Relaxed structures: R-3m PdCoO2(01-12) on P63/mmc NiAs(10-10)

3 cells of PdCoO2(01-12) on 3 of NiAs(10-10), with [01-1-1] along [1-21-3]; the film is strained by +3.8% and +0.2% in the plane and −1.5% along its normal. The learned potential PET-MAD placed the film on the substrate, for up to three pairs of terminations. DFT then relaxed up to 6 Å on each side of the interface, with the rest of the substrate held and the rest of the film rigid, and the same atoms of each slab alone.

The interface (24 As, 15 Co, 24 Ni, 30 O and 15 Pd atoms), relaxed in r2SCAN+rVV10:
108
Lattice="3.5935 4.9992 0 -7.1869 4.9992 0 0 0 35.84" pbc="T T F"
As -0.001 1.246 6.519
As -3.594 6.245 6.519
As -0.001 6.245 6.519
Ni -1.796 2.457 7.571
Ni -5.393 5.035 7.574
Ni -1.8 5.035 7.574
Ni 1.794 5.035 7.574
Ni -5.39 7.456 7.571
Ni -1.796 7.456 7.571
As -3.595 3.748 8.368
As -0.002 3.747 8.368
As -3.595 8.747 8.368
As -1.797 1.249 9.563
As -5.39 6.249 9.563
As -1.797 6.249 9.563
Ni -3.592 2.506 10.53
Ni 0.001 2.506 10.53
Ni -3.595 4.992 10.53
Ni -0.001 4.992 10.53
Ni -3.592 7.505 10.53
Ni -3.595 9.992 10.53
As -5.39 3.749 11.557
As -1.797 3.749 11.557
As 1.797 3.749 11.557
As 0 1.25 12.594
As -3.594 6.249 12.594
As 0 6.249 12.594
Ni 1.768 2.503 13.543
Ni -1.831 2.538 13.594
Ni -1.735 7.492 13.592
Ni -5.402 5.001 13.666
Ni -1.809 5.026 13.701
Ni 1.833 5.034 13.691
As -3.589 8.608 14.469
As 0.005 3.738 14.609
As -3.589 3.746 14.729
As -1.848 1.473 15.733
As -5.394 6.362 15.703
As -1.768 6.294 15.789
Ni 3.482 5.054 16.182
Ni 0.066 5.079 16.568
Ni -3.558 7.549 16.63
Ni 0.022 2.57 16.73
Ni -3.644 5.057 16.714
Ni -3.504 2.611 16.924
As 1.873 3.822 17.49
As -5.646 4.068 17.452
As -1.649 3.97 17.686
O -1.602 1.194 19.107
O -3.944 2.814 19.083
O -6.321 4.596 19.137
Pd -0.433 2.708 19.61
Co 2.542 4.478 19.577
Co 0.212 6.125 19.6
Co -2.195 7.788 19.589
Pd -2.894 4.464 19.682
Pd -5.181 6.17 19.685
O 0.729 4.343 20.106
O -1.685 6.036 20.085
O -4.035 7.734 20.111
O 2.864 4.872 21.448
O 0.448 6.505 21.413
O -1.922 8.181 21.434
Pd 0.405 1.433 21.947
Pd -1.991 3.075 21.926
Pd -4.383 4.756 21.943
Co 1.008 4.754 21.919
Co -1.393 6.418 21.912
Co -3.773 8.109 21.924
O 1.563 3.005 22.417
O -0.845 4.653 22.415
O -3.238 6.334 22.417
O 1.278 5.151 23.744
O -1.115 6.813 23.739
O -3.511 8.482 23.752
Pd -1.169 1.72 24.238
Pd -3.565 3.386 24.238
Co 1.827 3.387 24.236
Pd -5.96 5.052 24.238
Co -0.569 5.054 24.236
Co -2.965 6.72 24.236
O -0.019 3.295 24.73
O -2.415 4.961 24.73
O -4.81 6.628 24.73
O 2.095 3.773 26.058
O -0.301 5.439 26.058
O -2.697 7.106 26.058
Pd -0.351 0.346 26.528
Pd -2.746 2.013 26.528
Pd -5.142 3.679 26.528
Co 0.247 3.682 26.562
Co -2.148 5.348 26.562
Co -4.544 7.014 26.562
O 0.797 1.922 27.027
O -1.599 3.588 27.027
O -3.995 5.255 27.027
O 0.495 4.036 28.424
O -1.9 5.702 28.424
O -4.296 7.368 28.424
Co 0.992 2.206 28.826
Co -1.404 3.873 28.826
Co -3.799 5.539 28.826
Pd 1.679 5.655 28.788
Pd -0.716 7.321 28.788
Pd -3.112 8.988 28.788
O -0.802 2.187 29.323
O -3.198 3.853 29.323
O -5.594 5.52 29.323

The strained slab of R-3m PdCoO2(01-12) alone (15 Co, 30 O and 15 Pd atoms), relaxed in r2SCAN+rVV10:
60
Lattice="3.5935 4.9992 0 -7.1869 4.9992 0 0 0 24" pbc="T T F"
O -1.529 1.243 6.906
O -3.925 2.91 6.906
O -6.32 4.576 6.907
Pd -0.416 2.777 7.442
Pd -2.812 4.443 7.442
Co 2.663 4.553 7.409
Pd -5.207 6.11 7.442
Co 0.267 6.22 7.409
Co -2.128 7.886 7.409
O 0.767 4.392 7.83
O -1.629 6.059 7.831
O -4.024 7.725 7.831
O 2.863 4.843 9.21
O 0.468 6.509 9.21
O -1.928 8.176 9.21
Pd 0.413 1.412 9.708
Pd -1.983 3.079 9.708
Pd -4.378 4.745 9.708
Co 1.012 4.745 9.674
Co -1.383 6.411 9.674
Co -3.779 8.078 9.674
O 1.559 2.983 10.177
O -0.837 4.649 10.177
O -3.232 6.316 10.177
O 1.28 5.129 11.508
O -1.116 6.796 11.508
O -3.512 8.462 11.508
Pd -1.168 1.701 12.001
Pd -3.564 3.367 12.001
Co 1.828 3.369 12
Pd -5.959 5.034 12.001
Co -0.568 5.035 12
Co -2.964 6.702 12
O -0.018 3.276 12.494
O -2.414 4.943 12.494
O -4.809 6.609 12.494
O 2.096 3.754 13.822
O -0.3 5.421 13.822
O -2.696 7.087 13.822
Pd -0.35 0.328 14.291
Pd -2.745 1.994 14.291
Pd -5.141 3.661 14.291
Co 0.248 3.663 14.325
Co -2.147 5.33 14.325
Co -4.543 6.996 14.325
O 0.798 1.903 14.791
O -1.598 3.57 14.791
O -3.994 5.236 14.791
O 0.496 4.017 16.187
O -1.899 5.684 16.187
O -4.295 7.35 16.187
Co 0.993 2.188 16.59
Co -1.403 3.854 16.59
Co -3.798 5.521 16.59
Pd 1.68 5.636 16.551
Pd -0.715 7.303 16.551
Pd -3.111 8.969 16.551
O -0.801 2.169 17.087
O -3.197 3.835 17.087
O -5.593 5.501 17.087
